Relaxed crystal structures

Mn2Sb (P4/nmm), relaxed in PBE:
{"group": "P4/nmm", "origin": 1, "cell": {"a": 3.925, "c": 6.434}, "sites": [["Mn", "2a", 0, 0, 0], ["Mn", "2c", 0, 0.5, 0.2758], ["Sb", "2c", 0, 0.5, 0.7055]]}

Mn7Ge2 (P-3m1), relaxed in PBE:
{"group": "P-3m1", "cell": {"a": 4.03, "c": 7.473}, "sites": [["Mn", "1a", 0, 0, 0], ["Mn", "2d", "1/3", "2/3", 0.1137], ["Mn", "2c", 0, 0, 0.343], ["Mn", "2d", "1/3", "2/3", 0.4419], ["Ge", "2d", "1/3", "2/3", 0.7799]]}
